Relaxed structures from a DFT study of these cases:
- pentakis(dimethylamido)tantalum adsorbed on a full inhibitor layer of (dimethylamino)trimethylsilane (bound by SiMe3(NMe2) + H* → SiC3H9* + C2H7N; 0.7 per nm²) on methylated amorphous SiO2 (a model of SiOCH), with 2.8 Si-CH3 and 1.4 OH per nm²
- the reaction O-H* + Ta(NMe2)5 → O-Ta(NMe2)4* + HNMe2 (Ta(NMe2)5 = pentakis(dimethylamido)tantalum) at a full inhibitor layer of (dimethylamino)trimethylsilane (bound by SiMe3(NMe2) + H* → SiC3H9* + C2H7N; 0.7 per nm²) on methylated amorphous SiO2 (a model of SiOCH), with 2.8 Si-CH3 and 1.4 OH per nm²
- the reaction O-[C3H9Si]* + Ta(NMe2)5 → O-Ta(NMe2)4* + [C3H9Si]NMe2 (Ta(NMe2)5 = pentakis(dimethylamido)tantalum) at a full inhibitor layer of (dimethylamino)trimethylsilane (bound by SiMe3(NMe2) + H* → SiC3H9* + C2H7N; 0.7 per nm²) on methylated amorphous SiO2 (a model of SiOCH), with 2.8 Si-CH3 and 1.4 OH per nm²

They can include metastable forms and reference structures, such as a clean host or a free molecule. Learned potentials proposed many of the starting structures, and made any amorphous part.

A slab (C17H58N5O56Si30Ta), relaxed in r2SCAN+rVV10 with the first 34 atoms held:
167
Lattice="12.0481 0 0 -0.1842 12.0409 0 0 0 30" pbc="T T F"
H 6.495 8.504 6
H 1.397 2.37 6.221
H 5.891 4.253 6.189
H 11.44 11.547 6.236
O 0.269 11.591 6.618
O 0.771 2.226 6.933
O 8.161 3.645 7.092
H 10.633 4.226 7.212
Si 6.606 3.958 7.436
Si 6.571 8.685 7.449
Si 0.771 0.764 7.654
O 7.192 10.182 7.744
H 2.94 4.14 7.884
Si 9.444 3.98 8.027
O 5.941 2.668 8.148
O 7.549 7.546 8.092
O 5.076 8.57 8.086
O 2.237 0.405 8.21
O 6.488 5.182 8.481
O 9.145 0.083 8.704
O 11.695 0.874 8.784
O 9.067 5.368 8.81
O 3.884 10.753 8.875
O 9.703 2.679 8.951
Si 7.654 6.183 8.968
Si 7.948 10.878 9.001
Si 3.326 0.06 9.346
Si 10.2 1.178 9.301
Si 4.285 9.267 9.312
O 8.806 9.659 9.647
O 2.968 8.441 9.835
O 6.863 11.426 10.101
O 5.329 9.28 10.562
O 2.308 11.819 10.685
Si 3.019 4.297 9.331
O 3.014 5.892 9.474
O 4.474 1.163 9.663
Si 5.37 2.513 9.672
O 4.388 3.745 9.991
O 1.805 3.594 10.147
O 7.298 6.467 10.512
Si 2.848 7.025 10.582
O 6.539 2.626 10.815
O 10.331 1.085 10.902
Si 9.2 9.477 11.211
O 1.406 6.793 11.292
O 11.732 3.262 11.543
O 10.683 10.018 11.463
O 4.131 7.038 11.588
Si 1.303 3.315 11.664
O 9.018 7.963 11.718
Si 7.095 11.467 11.717
Si 10.478 2.325 11.93
O 9.051 3.15 11.877
Si 7.671 7.089 11.948
Si 4.969 8.404 11.921
Si 7.587 2.406 12.038
Si 2.004 0.296 12.131
O 7.949 0.844 12.05
O 8.173 10.344 12.097
O 1.968 1.929 12.214
O 0.314 11.829 12.322
O 6.409 7.964 12.518
O 1.698 4.575 12.636
Si 1.165 6.119 12.755
Si 11.441 10.594 12.765
O 5.871 11.289 12.759
O 3.989 9.259 12.877
O 7.995 5.95 13.02
O 0.292 9.346 13.257
O 2.735 11.623 13.26
O 10.783 1.799 13.412
O 11.711 6.113 13.368
O 7.086 2.74 13.546
H 9.247 3.893 13.679
O 1.938 7.171 13.742
O 10.404 11.212 13.864
Si 3.353 10.291 13.959
Si 1.137 8.48 14.337
Si 5.962 11.253 14.427
Si 10.346 0.673 14.488
Si 8.525 5.753 14.548
O 9.23 4.277 14.567
H 7.015 9.095 14.668
O 8.793 0.971 14.816
H 8.255 10.341 14.763
Si 7.413 1.85 14.913
Si 11.296 6.488 14.937
O 9.707 6.821 14.926
O 2.26 9.505 14.876
O 6.246 0.726 14.975
O 4.518 10.737 14.958
H 2.797 4.539 15.081
C 7.237 10.092 15.055
H 4.399 3.831 15.206
O 0.048 7.872 15.368
H 6.295 5.363 15.465
C 3.693 4.506 15.717
H 4.128 5.504 15.749
C 7.144 5.996 15.721
H 6.817 7.035 15.654
O 11.256 0.835 15.792
H 11.401 4.183 15.772
C 11.786 5.148 16.098
H 7.177 10.056 16.146
H 0.826 5.092 16.179
H 2.429 7.015 16.31
H 3.15 2.029 16.385
H 1.659 2.971 16.419
H 4.69 7.856 16.391
C 7.356 2.77 16.498
H 6.434 3.342 16.616
H 8.208 3.43 16.632
H 7.424 5.804 16.757
C 2.607 2.803 16.95
H 9.948 10.211 16.894
H 0.907 10.605 16.925
N 3.366 4.038 17.051
H 11.401 5.353 17.102
H 1.813 0.144 17.213
Si 11.387 0.256 17.341
H 7.37 2.017 17.291
C 2.448 7.115 17.403
C 4.721 7.735 17.485
C 0.829 11.513 17.528
H 8.866 11.472 17.498
H 2.199 8.16 17.638
C 9.86 11.032 17.612
H 4.827 1.935 17.747
H 1.666 6.476 17.813
H 5.728 7.439 17.768
H 2.38 2.403 17.938
N 3.754 6.755 17.928
H 4.507 8.729 17.907
H 10.186 2.169 18.333
H 11.92 2.486 18.257
C 11.173 1.719 18.471
H 9.919 10.599 18.614
H 1.016 11.236 18.569
C 4.823 1.828 18.828
Ta 3.903 4.917 18.806
H 4.175 0.976 19.09
H 5.841 1.552 19.146
H 7.699 5.387 19.072
H 6.788 3.869 19.163
H 11.27 1.436 19.522
N 4.39 3.043 19.478
C 6.903 4.853 19.615
N 5.655 5.585 19.586
H 6.618 7.468 19.838
N 2.358 5.171 20.031
H 1.803 3.144 20.079
H 0.445 4.285 20.145
H 2.562 7.254 20.222
H 4.89 7.438 20.223
H 0.897 6.661 20.347
C 5.809 6.855 20.269
C 1.478 4.105 20.475
H 7.264 4.721 20.647
C 1.944 6.441 20.6
C 4.556 2.892 20.916
H 5.605 2.695 21.182
H 3.964 2.044 21.291
H 6.062 6.694 21.328
H 4.238 3.791 21.447
H 1.465 4.037 21.572
H 2.019 6.424 21.696

A slab (C17H58N5O56Si30Ta), relaxed in r2SCAN+rVV10 with the first 34 atoms held:
167
Lattice="12.0481 0 0 -0.1842 12.0409 0 0 0 30" pbc="T T F"
H 6.495 8.504 6
H 1.397 2.37 6.221
H 5.891 4.253 6.189
H 11.44 11.547 6.236
O 0.269 11.591 6.618
O 0.771 2.226 6.933
O 8.161 3.645 7.092
H 10.633 4.226 7.212
Si 6.606 3.958 7.436
Si 6.571 8.685 7.449
Si 0.771 0.764 7.654
O 7.192 10.182 7.744
H 2.94 4.14 7.884
Si 9.444 3.98 8.027
O 5.941 2.668 8.148
O 7.549 7.546 8.092
O 5.076 8.57 8.086
O 2.237 0.405 8.21
O 6.488 5.182 8.481
O 9.145 0.083 8.704
O 11.695 0.874 8.784
O 9.067 5.368 8.81
O 3.884 10.753 8.875
O 9.703 2.679 8.951
Si 7.654 6.183 8.968
Si 7.948 10.878 9.001
Si 3.326 0.06 9.346
Si 10.2 1.178 9.301
Si 4.285 9.267 9.312
O 8.806 9.659 9.647
O 2.968 8.441 9.835
O 6.863 11.426 10.101
O 5.329 9.28 10.562
O 2.308 11.819 10.685
Si 3.027 4.298 9.328
O 3.04 5.894 9.458
O 4.475 1.162 9.663
Si 5.373 2.511 9.672
O 4.392 3.743 9.993
O 1.812 3.599 10.146
O 7.298 6.464 10.513
Si 2.848 7.019 10.57
O 6.541 2.623 10.815
O 10.334 1.092 10.903
O 1.393 6.761 11.248
Si 9.195 9.478 11.213
O 11.739 3.269 11.538
O 10.676 10.022 11.476
O 4.121 7.039 11.59
Si 1.312 3.317 11.663
O 9.013 7.964 11.718
Si 7.094 11.473 11.717
Si 10.479 2.34 11.922
O 9.051 3.161 11.861
Si 7.668 7.088 11.949
Si 4.965 8.403 11.92
Si 7.592 2.414 12.038
Si 1.999 0.295 12.13
O 7.95 0.848 12.058
O 8.166 10.345 12.098
O 1.971 1.929 12.217
O 0.307 11.835 12.319
O 6.403 7.96 12.518
O 1.718 4.575 12.635
Si 1.169 6.118 12.729
Si 11.422 10.614 12.778
O 5.866 11.296 12.753
O 3.993 9.263 12.879
O 7.993 5.952 13.024
O 0.256 9.371 13.307
O 2.721 11.615 13.263
O 10.77 1.83 13.412
O 11.732 6.083 13.38
O 7.099 2.76 13.546
H 9.26 3.896 13.719
O 1.939 7.217 13.661
O 10.385 11.247 13.864
Si 3.354 10.289 13.962
Si 1.138 8.481 14.33
Si 5.96 11.27 14.42
Si 10.343 0.707 14.494
O 9.228 4.295 14.599
Si 8.535 5.775 14.551
H 7.032 9.121 14.683
O 8.794 1.001 14.841
H 8.26 10.379 14.77
Si 7.408 1.87 14.918
Si 11.307 6.457 14.946
O 9.728 6.841 14.899
O 2.269 9.494 14.885
O 6.24 0.747 14.955
O 4.518 10.75 14.957
C 7.244 10.124 15.059
H 2.336 5.33 15.345
H 4.069 5.619 15.281
O 0.1 7.815 15.377
H 6.302 5.427 15.505
H 11.7 4.128 15.618
C 7.168 6.047 15.739
H 6.86 7.092 15.67
O 11.274 0.875 15.78
C 3.182 5.712 15.926
C 11.693 5.091 16.13
H 3.018 6.77 16.127
H 4.256 3.331 16.178
H 7.177 10.098 16.15
H 2.51 3.184 16.362
C 7.329 2.784 16.507
H 6.466 3.443 16.58
H 0.602 5.242 16.633
H 8.232 3.362 16.692
H 10.842 9.933 16.707
H 1.539 11.366 16.749
H 7.464 5.859 16.773
H 4.673 8.619 16.84
C 3.423 3.539 16.863
H 10.921 5.041 16.901
N 3.33 4.96 17.157
Si 11.547 0.253 17.293
H 1.86 0.988 17.328
H 7.228 2.031 17.293
H 5.314 7.023 17.274
H 9.402 10.784 17.275
C 10.477 10.662 17.436
C 1.335 0.042 17.477
H 1.238 7.529 17.682
C 4.941 7.961 17.68
H 3.57 2.957 17.772
H 5.768 8.443 18.224
H 11.3 2.478 18.329
H 2.966 9.657 18.331
H 9.787 1.575 18.419
H 11.802 6.925 18.437
H 10.612 10.228 18.43
C 10.872 1.489 18.511
N 3.794 7.726 18.538
H 1.404 11.71 18.472
C 0.742 7.366 18.638
H 1.294 3.731 18.827
Ta 3.356 5.783 18.97
H 5.452 3.638 19.077
H 6.95 4.588 19.093
H 0.56 8.353 19.09
C 3.343 8.974 19.107
H 11.101 1.211 19.542
N 1.523 6.502 19.498
C 6.003 4.405 19.624
H 4.17 9.499 19.613
H 1.937 2.324 19.69
N 5.232 5.627 19.726
C 1.717 3.398 19.777
H 2.554 8.802 19.837
N 2.92 4.146 20.101
H 6.946 6.804 20.091
H 0.94 3.509 20.548
C 5.945 6.612 20.508
H 5.397 7.554 20.535
H 6.265 3.989 20.609
H 11.898 6.009 20.688
C 0.881 6.382 20.788
H 3.782 2.66 21.335
H 0.814 7.357 21.297
C 3.45 3.708 21.372
H 1.432 5.703 21.439
H 6.096 6.276 21.546
H 4.295 4.328 21.667
H 2.688 3.768 22.165

A slab (C17H58N5O56Si30Ta), relaxed in r2SCAN+rVV10 with the first 34 atoms held:
167
Lattice="12.0481 0 0 -0.1842 12.0409 0 0 0 30" pbc="T T F"
H 6.495 8.504 6
H 1.397 2.37 6.221
H 5.891 4.253 6.189
H 11.44 11.547 6.236
O 0.269 11.591 6.618
O 0.771 2.226 6.933
O 8.161 3.645 7.092
H 10.633 4.226 7.212
Si 6.606 3.958 7.436
Si 6.571 8.685 7.449
Si 0.771 0.764 7.654
O 7.192 10.182 7.744
H 2.94 4.14 7.884
Si 9.444 3.98 8.027
O 5.941 2.668 8.148
O 7.549 7.546 8.092
O 5.076 8.57 8.086
O 2.237 0.405 8.21
O 6.488 5.182 8.481
O 9.145 0.083 8.704
O 11.695 0.874 8.784
O 9.067 5.368 8.81
O 3.884 10.753 8.875
O 9.703 2.679 8.951
Si 7.654 6.183 8.968
Si 7.948 10.878 9.001
Si 3.326 0.06 9.346
Si 10.2 1.178 9.301
Si 4.285 9.267 9.312
O 8.806 9.659 9.647
O 2.968 8.441 9.835
O 6.863 11.426 10.101
O 5.329 9.28 10.562
O 2.308 11.819 10.685
Si 3.018 4.297 9.331
O 3.01 5.891 9.477
O 4.475 1.164 9.663
Si 5.37 2.514 9.671
O 4.387 3.746 9.992
O 1.804 3.59 10.145
O 7.298 6.467 10.513
Si 2.849 7.026 10.584
O 6.541 2.628 10.812
O 10.332 1.084 10.902
Si 9.201 9.477 11.211
O 1.406 6.797 11.294
O 11.733 3.261 11.544
O 10.684 10.017 11.464
O 4.131 7.039 11.592
Si 1.305 3.314 11.663
O 9.018 7.963 11.719
Si 7.095 11.468 11.717
Si 10.479 2.325 11.93
O 9.052 3.151 11.875
Si 7.67 7.09 11.95
Si 4.969 8.407 11.923
O 7.948 0.845 12.05
Si 7.588 2.408 12.035
Si 2.004 0.296 12.132
O 8.173 10.345 12.097
O 1.97 1.929 12.216
O 0.314 11.829 12.323
O 6.408 7.967 12.519
O 1.7 4.575 12.633
Si 1.168 6.119 12.756
Si 11.443 10.592 12.767
O 5.871 11.29 12.76
O 3.99 9.26 12.882
O 7.989 5.951 13.023
O 0.296 9.346 13.26
O 2.734 11.622 13.262
O 10.783 1.799 13.413
O 11.714 6.11 13.368
O 7.084 2.745 13.541
H 9.251 3.898 13.673
O 1.941 7.169 13.747
O 10.405 11.21 13.865
Si 3.353 10.291 13.964
Si 1.14 8.479 14.339
Si 5.961 11.259 14.429
Si 10.343 0.673 14.487
O 9.23 4.276 14.563
Si 8.526 5.752 14.55
H 7.005 9.101 14.692
H 8.255 10.34 14.749
O 8.789 0.971 14.811
Si 7.412 1.855 14.908
Si 11.299 6.486 14.937
O 9.71 6.821 14.923
O 2.264 9.502 14.882
O 6.241 0.735 14.972
H 2.809 4.573 15.031
O 4.517 10.743 14.963
C 7.24 10.101 15.059
H 4.407 3.854 15.159
O 0.051 7.87 15.369
H 6.29 5.393 15.483
C 3.691 4.509 15.684
C 7.158 5.999 15.739
H 6.858 7.047 15.702
O 11.25 0.835 15.794
H 11.386 4.183 15.779
H 4.128 5.504 15.769
C 11.785 5.146 16.099
H 3.151 2.001 16.237
H 0.825 5.077 16.169
H 7.196 10.084 16.151
H 1.654 2.935 16.267
H 2.417 7.004 16.375
C 7.362 2.776 16.492
H 4.703 7.786 16.478
H 6.444 3.356 16.609
H 8.22 3.429 16.626
C 2.589 2.75 16.818
H 7.45 5.775 16.766
N 3.336 3.984 16.989
H 9.827 10.284 17.013
H 0.784 10.575 17
H 11.409 5.359 17.104
H 1.765 0.084 17.256
H 7.37 2.022 17.283
Si 11.341 0.307 17.363
C 2.443 7.064 17.472
H 8.79 11.623 17.522
H 4.822 1.861 17.603
C 4.73 7.63 17.569
C 0.748 11.498 17.584
H 2.22 8.106 17.745
C 9.763 11.15 17.677
H 2.336 2.31 17.783
H 5.731 7.306 17.843
H 1.649 6.428 17.861
N 3.743 6.656 17.978
H 4.534 8.614 18.023
H 11.902 2.576 18.156
H 10.173 2.261 18.309
C 11.165 1.819 18.434
H 0.919 11.234 18.631
C 4.788 1.697 18.677
H 9.793 10.78 18.706
Ta 3.866 4.784 18.786
H 4.143 0.825 18.872
H 5.801 1.414 19.009
H 7.659 5.196 19.105
H 6.736 3.684 19.163
N 4.327 2.874 19.377
H 11.3 1.591 19.494
C 6.856 4.657 19.636
N 5.615 5.401 19.616
H 1.715 3 19.943
H 6.604 7.254 19.937
N 2.321 5.01 20.016
H 0.385 4.169 20.057
C 5.776 6.648 20.337
H 2.592 7.07 20.335
H 4.87 7.25 20.29
C 1.408 3.945 20.389
H 0.906 6.526 20.411
H 7.211 4.503 20.667
C 1.944 6.257 20.658
C 4.462 2.658 20.81
H 3.877 1.782 21.13
H 5.508 2.468 21.092
H 4.114 3.525 21.373
H 6.006 6.452 21.395
H 1.379 3.818 21.481
H 2.008 6.172 21.752

A slab (C7H28O56Si30), relaxed in r2SCAN+rVV10 with the first 34 atoms held:
121
Lattice="12.0481 0 0 -0.1842 12.0409 0 0 0 27.5" pbc="T T F"
H 6.495 8.504 6
H 1.397 2.37 6.221
H 5.891 4.253 6.189
H 11.44 11.547 6.235
O 0.269 11.591 6.618
O 0.771 2.226 6.933
O 8.161 3.645 7.092
H 10.633 4.226 7.212
Si 6.606 3.958 7.436
Si 6.571 8.685 7.449
Si 0.771 0.764 7.654
O 7.192 10.182 7.743
H 2.94 4.14 7.884
Si 9.444 3.98 8.027
O 5.941 2.668 8.148
O 7.549 7.546 8.092
O 5.076 8.57 8.086
O 2.237 0.405 8.21
O 6.488 5.182 8.481
O 9.145 0.083 8.704
O 11.695 0.874 8.784
O 9.067 5.368 8.81
O 3.884 10.753 8.875
O 9.703 2.679 8.951
Si 7.654 6.183 8.968
Si 7.948 10.878 9
Si 3.326 0.06 9.347
Si 10.2 1.178 9.301
Si 4.285 9.267 9.312
O 8.806 9.659 9.647
O 2.968 8.441 9.835
O 6.863 11.426 10.101
O 5.329 9.28 10.562
O 2.308 11.819 10.685
Si 3.018 4.299 9.33
O 3.013 5.893 9.47
O 4.473 1.164 9.662
Si 5.367 2.514 9.67
O 4.386 3.746 9.99
O 1.805 3.599 10.15
O 7.306 6.461 10.517
Si 2.848 7.024 10.581
O 6.534 2.622 10.814
O 10.324 1.088 10.903
Si 9.202 9.48 11.212
O 1.405 6.793 11.29
O 11.725 3.267 11.531
O 10.681 10.027 11.475
O 4.132 7.034 11.585
Si 1.297 3.317 11.664
O 9.02 7.967 11.719
Si 7.094 11.466 11.715
Si 10.467 2.338 11.921
O 9.038 3.157 11.867
Si 4.968 8.402 11.918
Si 7.58 2.409 12.039
Si 7.675 7.091 11.951
Si 2.004 0.295 12.132
O 7.938 0.844 12.065
O 8.174 10.348 12.096
O 1.962 1.93 12.212
O 0.315 11.83 12.333
O 6.408 7.962 12.516
O 1.682 4.575 12.644
O 5.864 11.27 12.745
Si 1.154 6.122 12.753
Si 11.431 10.606 12.782
O 3.978 9.252 12.869
O 8.007 5.966 13.037
O 0.266 9.354 13.292
O 2.736 11.62 13.261
O 10.767 1.826 13.409
O 11.695 6.13 13.361
O 7.081 2.751 13.545
O 1.928 7.172 13.74
H 9.215 3.888 13.753
O 10.395 11.242 13.873
Si 3.354 10.284 13.957
Si 1.132 8.478 14.346
Si 5.966 11.241 14.411
Si 10.342 0.707 14.494
O 9.169 4.282 14.633
Si 8.502 5.775 14.578
H 7.088 9.111 14.634
O 8.795 1.013 14.849
H 8.278 10.399 14.76
O 6.243 0.717 14.943
Si 7.393 1.857 14.913
Si 11.302 6.481 14.942
O 2.262 9.5 14.878
O 9.711 6.809 14.967
C 7.268 10.109 15.037
O 4.529 10.718 14.95
H 6.236 5.448 15.436
O 0.062 7.856 15.389
C 7.095 6.056 15.724
H 6.795 7.105 15.672
O 11.272 0.883 15.781
H 11.419 4.167 15.768
H 0.881 5.053 16.055
C 11.839 5.127 16.066
H 7.2 10.057 16.127
C 7.245 2.767 16.5
H 6.322 3.345 16.544
H 8.088 3.423 16.694
H 7.35 5.835 16.761
H 1.047 10.809 16.878
H 10.063 10.26 17.015
H 11.534 5.337 17.093
H 1.868 0.373 17.228
Si 11.447 0.362 17.345
H 7.195 2.013 17.29
H 8.952 11.535 17.528
C 0.919 11.687 17.514
C 9.952 11.121 17.681
H 11.977 2.612 18.211
H 10.242 2.302 18.294
C 11.227 1.851 18.439
H 1.118 11.381 18.544
H 10.007 10.755 18.709
H 11.325 1.59 19.495

A slab (C17H58N5O56Si30Ta), relaxed in r2SCAN+rVV10 with the first 34 atoms held:
167
Lattice="12.0481 0 0 -0.1842 12.0409 0 0 0 30" pbc="T T F"
H 6.495 8.504 6
H 1.397 2.37 6.221
H 5.891 4.253 6.189
H 11.44 11.547 6.236
O 0.269 11.591 6.618
O 0.771 2.226 6.933
O 8.161 3.645 7.092
H 10.633 4.226 7.212
Si 6.606 3.958 7.436
Si 6.571 8.685 7.449
Si 0.771 0.764 7.654
O 7.192 10.182 7.744
H 2.94 4.14 7.884
Si 9.444 3.98 8.027
O 5.941 2.668 8.148
O 7.549 7.546 8.092
O 5.076 8.57 8.086
O 2.237 0.405 8.21
O 6.488 5.182 8.481
O 9.145 0.083 8.704
O 11.695 0.874 8.784
O 9.067 5.368 8.81
O 3.884 10.753 8.875
O 9.703 2.679 8.951
Si 7.654 6.183 8.968
Si 7.948 10.878 9.001
Si 3.326 0.06 9.346
Si 10.2 1.178 9.301
Si 4.285 9.267 9.312
O 8.806 9.659 9.647
O 2.968 8.441 9.835
O 6.863 11.426 10.101
O 5.329 9.28 10.562
O 2.308 11.819 10.685
Si 3.02 4.29 9.32
O 3.063 5.887 9.447
O 4.476 1.158 9.665
Si 5.361 2.515 9.655
O 4.372 3.732 9.995
O 1.797 3.575 10.111
O 7.353 6.37 10.571
Si 2.869 7.015 10.551
O 6.56 2.68 10.732
O 10.378 1.111 10.901
O 1.405 6.764 11.205
Si 9.172 9.467 11.216
O 10.657 9.988 11.502
Si 1.33 3.301 11.639
O 11.762 3.292 11.572
O 4.116 7.05 11.6
O 9.083 3.216 11.729
O 8.998 7.947 11.688
Si 7.11 11.518 11.725
O 7.971 0.909 11.93
Si 10.476 2.381 11.91
Si 7.638 2.483 11.917
Si 4.975 8.407 11.922
Si 7.684 7.045 12.016
Si 1.958 0.277 12.109
O 8.159 10.362 12.104
O 1.953 1.905 12.206
O 0.276 11.798 12.302
O 6.41 7.96 12.496
O 1.811 4.558 12.579
Si 1.211 6.077 12.658
Si 11.405 10.581 12.797
O 5.933 11.397 12.846
O 4.034 9.295 12.892
O 2.65 11.571 13.235
O 11.757 5.996 13.254
O 8.014 6.127 13.315
O 10.713 1.85 13.413
O 7.112 2.853 13.394
O 0.196 9.322 13.371
O 1.941 7.159 13.643
O 10.409 11.242 13.901
H 9.947 8.386 14.036
Si 3.31 10.28 13.956
H 8.328 9.032 14.16
Si 1.105 8.391 14.339
Si 10.215 0.698 14.438
Si 5.841 11.513 14.505
O 8.616 0.861 14.559
Si 7.413 1.969 14.746
C 9.048 8.39 14.654
Si 8.542 6.62 14.821
O 6.087 1.038 14.947
Si 11.54 6.097 14.894
H 5.525 6.579 14.896
H 5.254 8.324 14.921
O 2.243 9.429 14.859
O 4.394 10.918 14.949
O 9.971 5.872 15.149
H 3.892 7.226 15.074
H 1.915 0.553 15.185
O 0.08 7.602 15.339
C 4.94 7.371 15.361
H 8.035 10.706 15.437
H 6.737 9.487 15.533
H -0.019 3.811 15.551
H 1.471 4.773 15.552
H 9.332 8.841 15.606
C 6.974 10.549 15.58
H 1.697 2.203 15.763
H 8.851 3.522 15.828
H 4.168 3.762 15.838
C 0.407 4.786 15.799
O 10.894 0.946 15.868
O 7.565 6.276 16.05
C 1.708 1.155 16.071
C 7.909 3.047 16.113
H 7.192 3.834 16.323
H 3.803 5.451 16.253
H 11.779 10.27 16.399
H 6.698 10.905 16.577
C 4.069 4.483 16.663
H 2.554 1.019 16.751
N 5.095 7.377 16.806
Si 0.117 0.652 16.886
H 0.315 4.934 16.878
H 8.088 2.468 17.02
H 4.194 9.288 16.974
H 7.617 8.506 17.065
H 3.087 7.933 17.163
H 3.236 4.128 17.29
H 9.508 5.328 17.274
C -0.056 10.871 17.287
H 5.409 2.444 17.393
N 5.294 4.553 17.442
C 4.112 8.272 17.386
H 9.602 7.458 17.669
H 0.912 10.549 17.679
Ta 6.444 6.168 17.754
H 11.233 10.632 18.034
C 5.464 3.272 18.113
N 7.707 8.287 18.055
H 11.895 2.734 18.192
H 9.648 9.136 18.245
H 9.597 3.883 18.282
C 9.355 4.956 18.282
C 9.141 8.17 18.348
C 11.86 1.666 18.417
H 4.226 8.32 18.467
H 7.648 10.362 18.506
H 6.418 3.218 18.626
H 6.079 9.518 18.57
N 7.995 5.178 18.732
H 10.88 1.451 18.849
H 4.657 3.118 18.845
C 7.141 9.431 18.785
H 10.086 5.436 18.955
H 3.721 5.802 19.008
H 0.567 1.461 19.18
H 9.273 7.808 19.368
N 5.613 6.542 19.565
C 4.253 6.149 19.891
H 7.276 9.284 19.853
H 8.166 3.503 20.003
C 7.878 4.566 20.044
H 3.687 6.99 20.319
H 6.861 4.624 20.424
H 4.246 5.346 20.644
H 7.3 7.272 20.577
C 6.234 7.113 20.737
H 8.555 5.038 20.775
H 5.77 8.068 21.027
H 6.128 6.44 21.601

A slab (C15H51N4O56Si30Ta), relaxed in r2SCAN+rVV10 with the first 34 atoms held:
157
Lattice="12.0481 0 0 -0.1842 12.0409 0 0 0 30" pbc="T T F"
H 6.495 8.504 6
H 1.397 2.37 6.221
H 5.891 4.253 6.189
H 11.44 11.547 6.235
O 0.269 11.591 6.618
O 0.771 2.226 6.933
O 8.161 3.645 7.092
H 10.633 4.226 7.212
Si 6.606 3.958 7.436
Si 6.571 8.685 7.449
Si 0.771 0.764 7.654
O 7.192 10.182 7.744
H 2.94 4.14 7.884
Si 9.444 3.98 8.027
O 5.941 2.668 8.148
O 7.549 7.546 8.092
O 5.076 8.57 8.086
O 2.237 0.405 8.21
O 6.488 5.182 8.481
O 9.145 0.083 8.704
O 11.695 0.874 8.784
O 9.067 5.368 8.81
O 3.884 10.753 8.875
O 9.703 2.679 8.951
Si 7.654 6.183 8.968
Si 7.948 10.878 9.001
Si 3.326 0.06 9.346
Si 10.2 1.178 9.301
Si 4.285 9.267 9.312
O 8.806 9.659 9.647
O 2.968 8.441 9.835
O 6.863 11.426 10.101
O 5.329 9.28 10.562
O 2.308 11.819 10.685
Si 3.018 4.29 9.324
O 3.029 5.885 9.466
O 4.472 1.163 9.665
Si 5.362 2.518 9.659
O 4.38 3.744 9.991
O 1.81 3.556 10.121
O 7.325 6.367 10.553
Si 2.857 7.021 10.568
O 6.549 2.669 10.756
O 10.368 1.104 10.901
O 1.402 6.775 11.249
Si 9.186 9.472 11.209
O 10.673 9.97 11.525
Si 1.328 3.289 11.646
O 11.761 3.284 11.556
O 4.12 7.051 11.598
O 9.004 7.942 11.627
O 9.077 3.21 11.727
Si 7.11 11.511 11.726
Si 10.472 2.379 11.903
Si 7.635 2.477 11.937
Si 4.989 8.4 11.928
O 7.963 0.902 11.962
Si 7.699 7.044 11.975
Si 1.958 0.264 12.115
O 8.172 10.364 12.097
O 1.951 1.894 12.219
O 0.274 11.791 12.299
O 6.426 7.941 12.498
O 1.793 4.548 12.592
Si 1.199 6.068 12.696
Si 11.419 10.573 12.818
O 5.931 11.371 12.84
O 4.068 9.26 12.943
O 8.102 6.104 13.223
O 2.636 11.533 13.238
O 11.747 5.985 13.308
O 10.717 1.855 13.406
O 7.138 2.853 13.429
O 0.23 9.327 13.401
O 1.947 7.131 13.691
H 10.091 8.379 13.915
O 10.426 11.25 13.916
H 8.498 9.11 14.028
Si 3.318 10.263 13.975
Si 10.249 0.712 14.45
Si 1.118 8.375 14.375
C 9.182 8.426 14.514
Si 5.861 11.471 14.504
O 8.656 0.89 14.621
H 5.249 4.426 14.59
Si 8.561 6.704 14.706
Si 7.423 1.958 14.778
O 6.121 0.995 14.95
Si 11.501 6.098 14.947
H 5.193 6.166 14.854
O 2.27 9.401 14.897
O 4.393 10.934 14.951
H 3.735 5.193 15.111
C 4.826 5.213 15.229
O 9.919 5.904 15.217
O 0.08 7.597 15.373
H 6.803 9.387 15.422
H 8.056 10.646 15.363
H 1.886 0.229 15.535
H 9.453 8.838 15.488
C 7.002 10.454 15.52
H -0.036 3.797 15.596
H 1.427 4.796 15.648
O 10.972 0.988 15.85
O 7.373 6.547 15.762
C 0.357 4.782 15.865
H 4.531 7.949 15.93
H 8.759 3.52 16.043
C 7.795 3.03 16.203
H 1.874 1.81 16.307
H 7.043 3.807 16.339
H 4.864 2.926 16.42
H 11.579 10.108 16.442
C 1.687 0.746 16.476
N 5.182 5.002 16.632
H 6.756 10.728 16.552
H 4.491 9.495 16.771
H 0.232 4.917 16.942
C 4.509 8.412 16.918
Si 11.988 0.463 17.042
H 7.862 2.427 17.111
H 3.509 3.814 17.121
C 4.606 3.753 17.096
H 2.42 0.388 17.203
H 3.562 8.126 17.404
C 11.453 10.7 17.352
Ta 6.474 6.226 17.537
H 9.889 7.12 17.68
N 5.661 8.021 17.706
H 10.423 10.558 17.692
H 9.823 4.594 18.013
H 8.42 8.032 18.006
H 4.965 3.508 18.093
H 0.069 10.281 18.111
H 11.755 2.554 18.331
N 8.26 5.958 18.37
C 9.027 7.189 18.36
C 11.601 1.493 18.544
H 3.726 5.928 18.595
H 5.92 9.851 18.712
C 9.044 4.815 18.757
H 10.561 1.363 18.856
H 8.412 3.932 18.855
C 5.773 8.784 18.93
N 5.682 5.612 19.324
H 0.192 1.227 19.389
H 9.396 7.444 19.364
C 4.239 5.633 19.511
H 6.616 8.441 19.532
H 4.867 8.69 19.546
H 9.545 4.979 19.722
H 3.847 4.65 19.816
H 3.965 6.341 20.305
H 7.383 5.347 20.52
C 6.306 5.212 20.565
H 6.095 4.159 20.813
H 5.921 5.811 21.404
